Relaxed crystal structures

Zr3Se5 (R-3m), relaxed in r2SCAN+rVV10:
{"group": "R-3m", "cell": {"a": 3.814, "c": 46.8}, "sites": [["Zr", "3a", 0, 0, 0], ["Zr", "6c", 0, 0, 0.2007], ["Se", "3b", 0, 0, 0.5], ["Se", "6c", 0, 0, 0.0998], ["Se", "6c", 0, 0, 0.3666]]}

Zr3Se5 (Cmc21), relaxed in r2SCAN+rVV10:
{"group": "Cmc2_1", "cell": {"a": 18.785, "b": 6.515, "c": 12.586}, "sites": [["Zr", "4a", 0, 0.3315, 0.115], ["Zr", "8b", 0.2017, 0.3439, 0.1221], ["Zr", "8b", 0.3997, 0.3327, 0.1154], ["Zr", "4a", 0, 0.3311, 0.3827], ["Se", "4a", 0, 0.0149, -0.0145], ["Se", "8b", 0.1996, 0.0066, -0.0048], ["Se", "8b", 0.3951, -0.0038, -0.0132], ["Se", "4a", 0, 0.6683, 0.2455], ["Se", "8b", 0.1991, 0.674, 0.2472], ["Se", "8b", 0.3995, 0.6667, 0.2482]]}

Zr3Se5 (C2/m), relaxed in r2SCAN+rVV10:
{"group": "C2/m", "cell": {"a": 6.507, "b": 18.809, "c": 6.616, "beta": 109.13}, "sites": [["Zr", "2a", 0, 0, 0], ["Zr", "4g", 0, 0.2004, 0], ["Zr", "4g", 0, 0.399, 0], ["Zr", "2d", 0.5, 0, 0.5], ["Se", "4i", 0.7621, 0, 0.2601], ["Se", "8j", 0.7492, 0.1998, 0.2532], ["Se", "8j", 0.7509, 0.3969, 0.2631]]}

Zr3Se5 (P-1), relaxed in r2SCAN+rVV10:
{"group": "P-1", "cell": {"a": 6.51, "b": 9.932, "c": 6.617, "alpha": 77.95, "beta": 99.48, "gamma": 70.86}, "sites": [["Zr", "1a", 0, 0, 0], ["Zr", "2i", 0.7946, 0.4004, 0.0034], ["Zr", "2i", 0.6004, 0.8024, 0.0052], ["Zr", "1g", 0, 0.5, 0.5], ["Se", "2i", 0.4013, 0.9509, 0.2547], ["Se", "2i", 0.2067, 0.343, 0.256], ["Se", "2i", 1.0074, 0.7526, 0.2637], ["Se", "2i", 0.7975, 0.151, 0.2516], ["Se", "2i", 0.5929, 0.5493, 0.2666]]}

Zr3Se5 (P-1), no spin, relaxed in r2SCAN+rVV10:
{"group": "P-1", "cell": {"a": 6.535, "b": 9.959, "c": 7.361, "alpha": 60.95, "beta": 89.96, "gamma": 70.86}, "sites": [["Zr", "1a", 0, 0, 0], ["Zr", "2i", 0.7896, 0.4025, -0.0065], ["Zr", "2i", 0.6039, 0.7974, 0.0003], ["Zr", "1f", 0.5, 0, 0.5], ["Se", "2i", 0.3846, 0.8902, 0.2611], ["Se", "2i", 0.1759, 0.3009, 0.2598], ["Se", "2i", 0.9845, 0.7002, 0.2499], ["Se", "2i", 0.7925, 0.0956, 0.2584], ["Se", "2i", 0.5876, 0.496, 0.2546]]}

Zr3Se5 (Fddd), relaxed in r2SCAN+rVV10:
{"group": "Fddd", "origin": 1, "cell": {"a": 10.684, "b": 7.591, "c": 37.643}, "sites": [["Zr", "16g", 0, 0, 0.2512], ["Zr", "16g", 0, 0, 0.3502], ["Zr", "16g", 0, 0, 0.4494], ["Se", "16f", 0, 0.2388, 0], ["Se", "32h", 0.0027, 0.2482, 0.1], ["Se", "32h", 0.0065, 0.2418, 0.1984]]}

Zr3Se5 (Cc), relaxed in r2SCAN+rVV10:
{"group": "Cc", "cell": {"a": 18.777, "b": 6.512, "c": 14.673, "beta": 120.81}, "sites": [["Zr", "4a", 0.046, 0.3347, 0.115], ["Zr", "4a", 0.2487, 0.3295, 0.1204], ["Zr", "4a", 0.4465, 0.3295, 0.1198], ["Zr", "4a", 0.6468, 0.3261, 0.1143], ["Zr", "4a", 0.8464, 0.3367, 0.1185], ["Zr", "4a", 0.154, 0.3321, 0.385], ["Se", "4a", 0.9971, -0.0051, -0.0058], ["Se", "4a", 0.1949, 0.0158, -0.0127], ["Se", "4a", 0.396, -0.0003, -0.0081], ["Se", "4a", 0.5902, -0.0111, -0.015], ["Se", "4a", 0.8, -0.0051, -0.0112], ["Se", "4a", 0.1, 0.6663, 0.248], ["Se", "4a", 0.2964, 0.6657, 0.2427], ["Se", "4a", 0.4989, 0.6673, 0.248], ["Se", "4a", 0.699, 0.6633, 0.2479], ["Se", "4a", 0.8989, 0.6651, 0.2466]]}

Zr3Se5 (P21), relaxed in r2SCAN+rVV10:
{"group": "P2_1", "cell": {"a": 7.514, "b": 12.599, "c": 16.379, "beta": 96.61}, "sites": [["Zr", "2a", 0.0286, 0.1148, 0.1321], ["Zr", "2a", 0.5375, 0.1148, 0.1319], ["Zr", "2a", 0.8325, 0.1163, 0.3327], ["Zr", "2a", 0.3358, 0.1166, 0.3379], ["Zr", "2a", 0.6293, 0.1243, 0.5342], ["Zr", "2a", 0.1378, 0.1184, 0.5335], ["Zr", "2a", 0.4328, 0.1173, 0.7326], ["Zr", "2a", 0.9337, 0.118, 0.7329], ["Zr", "2a", 0.2341, 0.1179, 0.9345], ["Zr", "2a", 0.7337, 0.1148, 0.9364], ["Zr", "2a", 0.2331, 0.3847, 0.9328], ["Zr", "2a", 0.8345, 0.3848, 0.3338], ["Se", "2a", 0.01, -0.0145, -0.0028], ["Se", "2a", 0.4884, -0.0147, -0.0028], ["Se", "2a", 0.8017, -0.0155, 0.207], ["Se", "2a", 0.3001, -0.0048, 0.2009], ["Se", "2a", 0.6, -0.0068, 0.4014], ["Se", "2a", 0.1018, -0.0084, 0.4013], ["Se", "2a", 0.4103, -0.012, 0.5971], ["Se", "2a", 0.8892, -0.0096, 0.5961], ["Se", "2a", 0.2007, -0.0133, 0.8053], ["Se", "2a", 0.7008, -0.0071, 0.8011], ["Se", "2a", 0.267, 0.2475, 0.0681], ["Se", "2a", 0.7668, 0.2424, 0.067], ["Se", "2a", 0.0675, 0.2475, 0.2661], ["Se", "2a", 0.5663, 0.2478, 0.2661], ["Se", "2a", 0.8689, 0.2494, 0.4673], ["Se", "2a", 0.3648, 0.2483, 0.4659], ["Se", "2a", 0.6672, 0.2453, 0.6692], ["Se", "2a", 0.1678, 0.2426, 0.6679], ["Se", "2a", 0.4691, 0.2475, 0.8672], ["Se", "2a", 0.9648, 0.2476, 0.8673]]}

Zr3Se5 (P3m1), relaxed in r2SCAN+rVV10:
{"group": "P3m1", "cell": {"a": 7.517, "c": 31.405}, "sites": [["Zr", "1c", "2/3", "1/3", 0.05], ["Zr", "3d", 0.1699, 0.8301, 0.0514], ["Zr", "1c", "2/3", "1/3", 0.1598], ["Zr", "1b", "1/3", "2/3", 0.2531], ["Zr", "3d", 0.8299, 0.1701, 0.2516], ["Zr", "1b", "1/3", "2/3", 0.3597], ["Zr", "1c", "2/3", "1/3", 0.4538], ["Zr", "3d", 0.1696, 0.8304, 0.4522], ["Zr", "1c", "2/3", "1/3", 0.5602], ["Zr", "1b", "1/3", "2/3", 0.6545], ["Zr", "3d", 0.83, 0.17, 0.6529], ["Zr", "1b", "1/3", "2/3", 0.7595], ["Zr", "1c", "2/3", "1/3", 0.8566], ["Zr", "3d", 0.1653, 0.8347, 0.8549], ["Se", "1a", 0, 0, 0.0031], ["Se", "3d", 0.4993, 0.5007, 0.0007], ["Se", "1b", "1/3", "2/3", 0.1033], ["Se", "3d", 0.8331, 0.1669, 0.1038], ["Se", "1a", 0, 0, 0.203], ["Se", "3d", 0.4926, 0.5074, 0.1999], ["Se", "1c", "2/3", "1/3", 0.3029], ["Se", "3d", 0.1653, 0.8347, 0.3047], ["Se", "1a", 0, 0, 0.4035], ["Se", "3d", 0.5071, 0.4929, 0.4005], ["Se", "1b", "1/3", "2/3", 0.5033], ["Se", "3d", 0.8347, 0.1653, 0.5054], ["Se", "1a", 0, 0, 0.6043], ["Se", "3d", 0.4929, 0.5071, 0.601], ["Se", "1c", "2/3", "1/3", 0.704], ["Se", "3d", 0.165, 0.835, 0.706], ["Se", "1a", 0, 0, 0.8035], ["Se", "3d", 0.5061, 0.4939, 0.8026], ["Se", "1b", "1/3", "2/3", 0.9041], ["Se", "3d", 0.8343, 0.1657, 0.9059]]}

Zr3Se5 (P-1), relaxed in r2SCAN+rVV10:
{"group": "P-1", "cell": {"a": 7.531, "b": 16.44, "c": 12.732, "alpha": 99.6, "beta": 90.02, "gamma": 96.63}, "sites": [["Zr", "2i", 0.2605, 0.0002, 0.0001], ["Zr", "2i", 0.0499, 0.2002, 0.0041], ["Zr", "2i", 0.5485, 0.193, -0.0029], ["Zr", "2i", 0.8547, 0.4001, 0.0009], ["Zr", "2i", 0.3454, 0.4015, 0.0014], ["Zr", "2i", 0.9583, 0.8354, 0.2711], ["Zr", "2i", 0.559, 0.2353, 0.2705], ["Zr", "1b", 0, 0, 0.5], ["Zr", "1f", 0.5, 0, 0.5], ["Zr", "2i", 0.8035, 0.2026, 0.5008], ["Zr", "2i", 0.3002, 0.2027, 0.5007], ["Zr", "2i", 0.6041, 0.4042, 0.503], ["Zr", "2i", 0.0993, 0.3986, 0.5017], ["Se", "2i", 0.9873, 0.9496, 0.1262], ["Se", "2i", 0.488, 0.952, 0.1315], ["Se", "2i", 0.7873, 0.1494, 0.132], ["Se", "2i", 0.2875, 0.1495, 0.1321], ["Se", "2i", 0.5867, 0.3473, 0.1262], ["Se", "2i", 0.0877, 0.3501, 0.1286], ["Se", "2i", 0.3874, 0.5512, 0.1236], ["Se", "2i", 0.8882, 0.5505, 0.1261], ["Se", "2i", 0.1864, 0.7511, 0.1293], ["Se", "2i", 0.6888, 0.7507, 0.1286], ["Se", "2i", 0.239, 0.9186, 0.3703], ["Se", "2i", 0.7197, 0.9185, 0.3702], ["Se", "2i", 0.0297, 0.1172, 0.3755], ["Se", "2i", 0.5284, 0.1115, 0.372], ["Se", "2i", 0.8383, 0.3208, 0.3694], ["Se", "2i", 0.3236, 0.3207, 0.3698], ["Se", "2i", 0.6272, 0.5152, 0.372], ["Se", "2i", 0.1279, 0.516, 0.3733], ["Se", "2i", 0.4284, 0.7162, 0.3747], ["Se", "2i", 0.9261, 0.709, 0.3665]]}

Zr3Se5 (P-1), no spin, relaxed in r2SCAN+rVV10:
{"group": "P-1", "cell": {"a": 6.537, "b": 9.935, "c": 12.773, "alpha": 93.6, "beta": 99.96, "gamma": 70.77}, "sites": [["Zr", "1d", 0.5, 0, 0], ["Zr", "2i", 0.0944, 0.7974, -0.0056], ["Zr", "2i", 0.3097, 0.3994, 0.0024], ["Zr", "2i", 0.1901, 0.8013, 0.2701], ["Zr", "1b", 0, 0, 0.5], ["Zr", "2i", 0.3977, 0.1961, 0.5014], ["Zr", "2i", 0.7957, 0.4057, 0.5031], ["Se", "2i", 0.4718, 0.8015, 0.1275], ["Se", "2i", 0.877, -0.0002, 0.13], ["Se", "2i", 0.2807, 0.2002, 0.1275], ["Se", "2i", 0.677, 0.4029, 0.1289], ["Se", "2i", 0.0729, 0.6003, 0.1278], ["Se", "2i", 0.8775, 0.7978, 0.368], ["Se", "2i", 0.2885, 0.0108, 0.3677], ["Se", "2i", 0.6913, 0.1997, 0.3786], ["Se", "2i", 0.0889, 0.3978, 0.3743], ["Se", "2i", 0.5018, 0.5909, 0.3679]]}

Zr3Se5 (C2/m), relaxed in r2SCAN+rVV10:
{"group": "C2/m", "cell": {"a": 13.057, "b": 7.543, "c": 31.542, "beta": 97.83}, "sites": [["Zr", "4i", 0.2459, 0, -0.0015], ["Zr", "4g", 0, 0.24, 0], ["Zr", "4i", 0.2879, 0, 0.1085], ["Zr", "4i", 0.9828, 0, 0.2005], ["Zr", "4i", 0.4856, 0, 0.2002], ["Zr", "8j", 0.2365, 0.2512, 0.2004], ["Zr", "4i", 0.6815, 0, 0.2919], ["Zr", "4i", 0.718, 0, 0.4029], ["Zr", "4i", 0.2142, 0, 0.4014], ["Zr", "8j", 0.9691, 0.2451, 0.4013], ["Se", "4i", 0.4327, 0, 0.0503], ["Se", "4i", 0.9351, 0, 0.0523], ["Se", "8j", 0.6838, 0.2515, 0.0524], ["Se", "4i", 0.1283, 0, 0.1488], ["Se", "4i", 0.6358, 0, 0.1499], ["Se", "8j", 0.3884, 0.26, 0.1477], ["Se", "4i", 0.8428, 0, 0.2532], ["Se", "4i", 0.3356, 0, 0.2506], ["Se", "8j", 0.0826, 0.2395, 0.2523], ["Se", "4i", 0.5343, 0, 0.349], ["Se", "4i", 0.0339, 0, 0.3495], ["Se", "8j", 0.7832, 0.2491, 0.3491], ["Se", "4i", 0.9017, 0, 0.4522], ["Se", "4i", 0.4002, 0, 0.4498], ["Se", "8j", 0.1504, 0.249, 0.4523]]}

Zr3Se5 (P-1), no spin, relaxed in r2SCAN+rVV10:
{"group": "P-1", "cell": {"a": 7.526, "b": 16.452, "c": 12.723, "alpha": 86.11, "beta": 81.71, "gamma": 96.68}, "sites": [["Zr", "2i", 0.8925, 0.0967, 0.0041], ["Zr", "2i", 0.4035, 0.0945, 0.0004], ["Zr", "2i", 0.7023, 0.3002, -0.0054], ["Zr", "2i", 0.2004, 0.3042, -0.002], ["Zr", "1e", 0.5, 0.5, 0], ["Zr", "1c", 0, 0.5, 0], ["Zr", "2i", 0.0254, 0.8805, 0.2719], ["Zr", "2i", 0.627, 0.2803, 0.2697], ["Zr", "1b", 0, 0, 0.5], ["Zr", "1f", 0.5, 0, 0.5], ["Zr", "2i", 0.8037, 0.2028, 0.4996], ["Zr", "2i", 0.3006, 0.2028, 0.4996], ["Zr", "2i", 0.6033, 0.4036, 0.5023], ["Zr", "2i", 0.0989, 0.3982, 0.5009], ["Se", "2i", 0.0995, 0.024, 0.1315], ["Se", "2i", 0.5973, 0.0241, 0.1314], ["Se", "2i", 0.8994, 0.2255, 0.1294], ["Se", "2i", 0.3998, 0.2241, 0.1263], ["Se", "2i", 0.6995, 0.4238, 0.1286], ["Se", "2i", 0.1999, 0.4254, 0.1262], ["Se", "2i", 0.5003, 0.624, 0.1277], ["Se", "2i", 0.9989, 0.6243, 0.1284], ["Se", "2i", 0.299, 0.8261, 0.1308], ["Se", "2i", 0.8018, 0.8257, 0.125], ["Se", "2i", 0.2767, 0.9436, 0.3713], ["Se", "2i", 0.7572, 0.9435, 0.3708], ["Se", "2i", 0.0666, 0.1416, 0.3748], ["Se", "2i", 0.5662, 0.1366, 0.3708], ["Se", "2i", 0.8769, 0.3468, 0.3685], ["Se", "2i", 0.3622, 0.3465, 0.3686], ["Se", "2i", 0.6649, 0.5408, 0.3724], ["Se", "2i", 0.165, 0.5414, 0.3736], ["Se", "2i", 0.4649, 0.7409, 0.3754], ["Se", "2i", 0.9647, 0.7352, 0.3671]]}

Zr3Se5 (P-1), relaxed in r2SCAN+rVV10:
{"group": "P-1", "cell": {"a": 6.505, "b": 9.962, "c": 13.292, "alpha": 108.91, "beta": 99.47, "gamma": 71}, "sites": [["Zr", "1d", 0.5, 0, 0], ["Zr", "2i", 0.0965, 0.7962, -0.005], ["Zr", "2i", 0.3077, 0.4007, 0.0022], ["Zr", "2i", 0.1403, 0.9067, 0.2695], ["Zr", "1f", 0.5, 0, 0.5], ["Zr", "2i", 0.8996, 0.2001, 0.5003], ["Zr", "2i", 0.2997, 0.4008, 0.5], ["Se", "2i", 0.4493, 0.8523, 0.1288], ["Se", "2i", 0.8523, 0.0515, 0.1307], ["Se", "2i", 0.2557, 0.2504, 0.1272], ["Se", "2i", 0.6516, 0.4536, 0.1288], ["Se", "2i", 0.0485, 0.6512, 0.1286], ["Se", "2i", 0.8018, 0.9472, 0.3691], ["Se", "2i", 0.2156, 0.1576, 0.3688], ["Se", "2i", 0.6196, 0.3476, 0.374], ["Se", "2i", 0.018, 0.5504, 0.3739], ["Se", "2i", 0.4269, 0.7361, 0.3685]]}

Zr3Se5 (P-1), no spin, relaxed in r2SCAN+rVV10:
{"group": "P-1", "cell": {"a": 7.522, "b": 16.446, "c": 13.284, "alpha": 101.22, "beta": 73.57, "gamma": 96.61}, "sites": [["Zr", "1a", 0, 0, 0], ["Zr", "1d", 0.5, 0, 0], ["Zr", "2i", 0.799, 0.197, 0.0006], ["Zr", "2i", 0.2993, 0.1967, -0.0003], ["Zr", "2i", 0.5969, 0.4006, 0.0007], ["Zr", "2i", 0.1026, 0.4013, 0.0013], ["Zr", "2i", 0.0735, 0.8343, 0.2693], ["Zr", "2i", 0.6746, 0.2349, 0.2691], ["Zr", "1b", 0, 0, 0.5], ["Zr", "1f", 0.5, 0, 0.5], ["Zr", "2i", 0.8028, 0.2027, 0.5007], ["Zr", "2i", 0.3003, 0.2028, 0.5006], ["Zr", "2i", 0.6029, 0.4041, 0.5024], ["Zr", "2i", 0.0981, 0.3988, 0.5018], ["Se", "2i", 0.1722, 0.9519, 0.1317], ["Se", "2i", 0.6748, 0.9504, 0.1254], ["Se", "2i", 0.9741, 0.1497, 0.132], ["Se", "2i", 0.4689, 0.1496, 0.132], ["Se", "2i", 0.7722, 0.3498, 0.1299], ["Se", "2i", 0.2749, 0.3478, 0.1244], ["Se", "2i", 0.5751, 0.5502, 0.1257], ["Se", "2i", 0.0753, 0.5512, 0.1244], ["Se", "2i", 0.3734, 0.7507, 0.1298], ["Se", "2i", 0.8721, 0.7505, 0.1293], ["Se", "2i", 0.303, 0.9183, 0.3705], ["Se", "2i", 0.7851, 0.9182, 0.3704], ["Se", "2i", 0.0918, 0.117, 0.3759], ["Se", "2i", 0.5924, 0.1114, 0.3716], ["Se", "2i", 0.9038, 0.3204, 0.3693], ["Se", "2i", 0.3884, 0.3203, 0.3698], ["Se", "2i", 0.6912, 0.5152, 0.3722], ["Se", "2i", 0.1915, 0.5157, 0.3731], ["Se", "2i", 0.4908, 0.7158, 0.3748], ["Se", "2i", 0.9927, 0.7086, 0.3664]]}
